Relaxed structures: amorphous Zn37In32Sn31 oxide

A learned potential made each cell by melting and quenching, and DFT then relaxed it at 0 K.

A cell of the glass, with its volume free (In12O57Sn12Zn15), relaxed in r2SCAN+rVV10:
96
Lattice="10.6305 0 0 0 10.6305 0 0 0 10.6305" pbc="T T T"
Zn 4.158 3.451 0.032
Sn 3.309 8.147 0.016
O 0.426 2.071 0.07
O 7.621 10.114 0.299
In 2.33 1.231 0.532
O 10.554 5.089 0.544
O 7.227 7.066 0.581
O 2.146 9.641 0.682
O 8.426 2.048 0.778
O 5.859 4.092 0.798
O 4.385 0.754 1.183
O 9.844 7.846 1.16
O 2.612 3.382 1.268
O 10.245 10.467 1.292
O 1.937 7.083 1.395
Zn 8.932 6.098 1.457
Zn 1.458 4.996 1.694
Zn 10.067 2.168 1.751
O 4.46 8.406 1.878
Sn 0.753 8.877 2.002
In 8.472 9.696 2.171
Zn 6.344 7.25 2.336
Sn 3.695 10.201 2.588
O 2.115 0.922 2.679
O 7.672 5.516 2.784
O 4.992 5.926 2.756
Sn 5.982 4.183 2.915
In 3.251 6.898 3.094
O 7.235 0.279 3.319
Zn 2.787 2.983 3.253
O 2.244 8.988 3.414
O 10.078 1.72 3.523
O 4.736 2.773 3.515
O 2.011 5.018 3.541
O 7.612 8.249 3.468
O 7.795 3.25 3.656
O 10.224 9.386 3.687
O 10.024 6.382 3.902
Sn 8.28 1.518 4.409
O 4.497 10.342 4.392
In 0.933 0.623 4.532
Sn 8.449 4.959 4.628
Zn 6.478 9.599 4.631
Sn 9.251 8.029 4.882
O 2.336 2.145 5.019
O 6.204 4.767 4.978
Zn 4.384 1.547 5.093
O 2.806 7.061 5.095
Sn 1.075 5.861 5.201
O 10.311 4.282 5.361
O 5.573 8.343 5.807
In 3.229 9.015 5.791
O 8.312 9.551 5.781
O 8.052 6.589 5.872
O 7.024 1.374 6.014
O 9.698 1.361 5.984
In 5.749 6.359 6.192
O 0.086 7.408 6.233
O 1.455 10.075 6.24
Zn 6.189 3.334 6.48
O 8.059 4.019 6.601
O 4.451 2.594 6.734
Zn 2.561 3.186 6.665
O 2.106 5.079 6.77
Sn 9.856 3.143 7.036
O 4.338 10.385 7.083
Sn 8.385 0.303 7.225
O 3.797 7.689 7.529
O 0.976 2.467 7.731
O 5.079 5.197 7.79
Zn 1.355 0.525 7.856
In 8.587 5.913 7.861
Zn 0.37 8.413 7.877
Sn 5.412 8.921 7.868
Zn 4.297 1.335 8.227
O 10.252 4.711 8.246
Sn 3.192 5.915 8.279
O 6.698 7.31 8.349
O 7.075 9.998 8.388
O 10.091 10.218 8.378
O 8.669 1.941 8.498
O 9.53 7.465 8.932
O 2.675 0.895 9.17
O 1.761 7.431 9.189
O 2.851 4.164 9.27
O 7.678 4.824 9.384
In 0.859 3.762 9.611
O 5.463 1.983 9.653
In 7.908 8.438 9.765
O 4.86 9.169 9.814
In 6.02 5.867 9.937
In 7.255 2.954 10.049
In 9.48 0.674 10.14
O 4.056 6.37 10.168
Zn 0.235 6.842 10.291
Zn 5.758 0.188 10.599

A cell of the glass, with its volume free (In14O60Sn12Zn15), relaxed in r2SCAN+rVV10:
101
Lattice="10.8515 0 0 0 10.8515 0 0 0 10.8515" pbc="T T T"
O 10.345 4.355 0.116
O 4.607 5.263 0.283
O 1.066 7.13 0.473
O 7.031 1.318 0.746
Sn 2.883 6.281 0.74
Sn 1.773 0.285 0.883
O 6.908 6.981 1.01
O 9.254 8.002 0.984
O 5.539 9.494 0.955
O 10.823 10.408 0.956
O 6.899 4.124 1.059
In 1.202 3.512 1.16
In 9.129 0.771 1.278
Sn 7.493 8.88 1.482
In 8.936 4.18 1.638
Sn 5.708 5.637 1.922
In 5.885 2.276 2.056
O 10.077 2.465 2.139
O 4.093 7.123 2.146
In 0.002 7.564 2.116
O 2.433 9.64 2.101
O 2.194 4.966 2.236
O 1.88 1.741 2.35
Sn 4.311 9.123 2.572
O 4.8 3.858 2.812
O 8.385 10.208 2.783
O 10.483 5.592 2.86
O 4.729 0.483 2.965
O 6.19 8.831 3.291
O 8.084 4.585 3.533
Zn 0.202 1.836 3.738
O 7.134 1.815 3.661
Zn 3.27 1.529 3.784
O 0.254 8.655 3.799
O 8.591 7.618 3.867
O 5.777 5.962 3.974
Zn 1.774 9.705 4.043
Zn 1.438 4.977 4.07
In 6.427 10.835 4.206
Sn 9.281 5.838 4.458
O 3.611 8.981 4.513
Sn 9.406 9.414 4.543
O 9.982 0.49 4.708
Sn 4.568 4.477 4.729
Zn 7.43 3.269 4.767
O 0.806 3.252 4.898
O 2.096 0.479 5.01
In 6.73 7.544 4.952
O 3.011 5.628 5.139
O 3.756 2.734 5.277
O 7.59 9.63 5.491
O 0.023 5.869 5.655
Zn 3.344 7.422 5.755
O 5.45 0.328 6.13
O 8.793 3.127 6.13
O 6.031 3.912 6.093
O 8.171 6.196 6.2
Zn 1.828 2.096 6.297
In 3.458 10.313 6.36
In 9.215 1.144 6.5
Zn 10.686 4.04 6.46
O 5.441 7.992 6.461
O 9.988 8.931 6.462
O 1.96 8.707 6.644
In 5.051 2.232 7.18
In 10.043 7.002 7.314
In 6.51 9.73 7.41
Zn 0.381 10.097 7.424
O 0.173 1.207 7.505
O 3.178 1.235 7.508
In 7.735 4.408 7.566
O 1.367 3.543 7.707
O 3.57 6.486 7.822
O 8.109 0.176 7.889
Zn 5.421 6.916 8.121
O 9.739 4.506 8.202
O 3.819 9.385 8.236
O 1.039 6.454 8.421
Sn 2.584 4.881 8.451
Sn 2.249 8.117 8.62
O 6.719 2.756 8.651
O 4.077 3.487 8.749
O 6.631 5.599 8.878
O 5.686 0.248 9.03
O 6.278 8.407 9.137
In 10.681 2.801 9.171
O 0.753 9.362 9.18
Zn 3.029 1.722 9.34
O 9.345 7.292 9.257
Sn 7.443 1.021 9.634
Zn 5.682 4.166 9.891
Zn 7.56 7.008 9.958
Sn 4.725 9.575 10.005
Zn 10.726 6.05 10.081
O 9.226 1.764 10.152
O 3.41 7.905 10.309
Zn 9.984 9.098 10.294
O 2.083 4.823 10.356
O 1.406 2.011 10.464
O 3.42 0.245 10.619
O 8.199 10.074 10.698
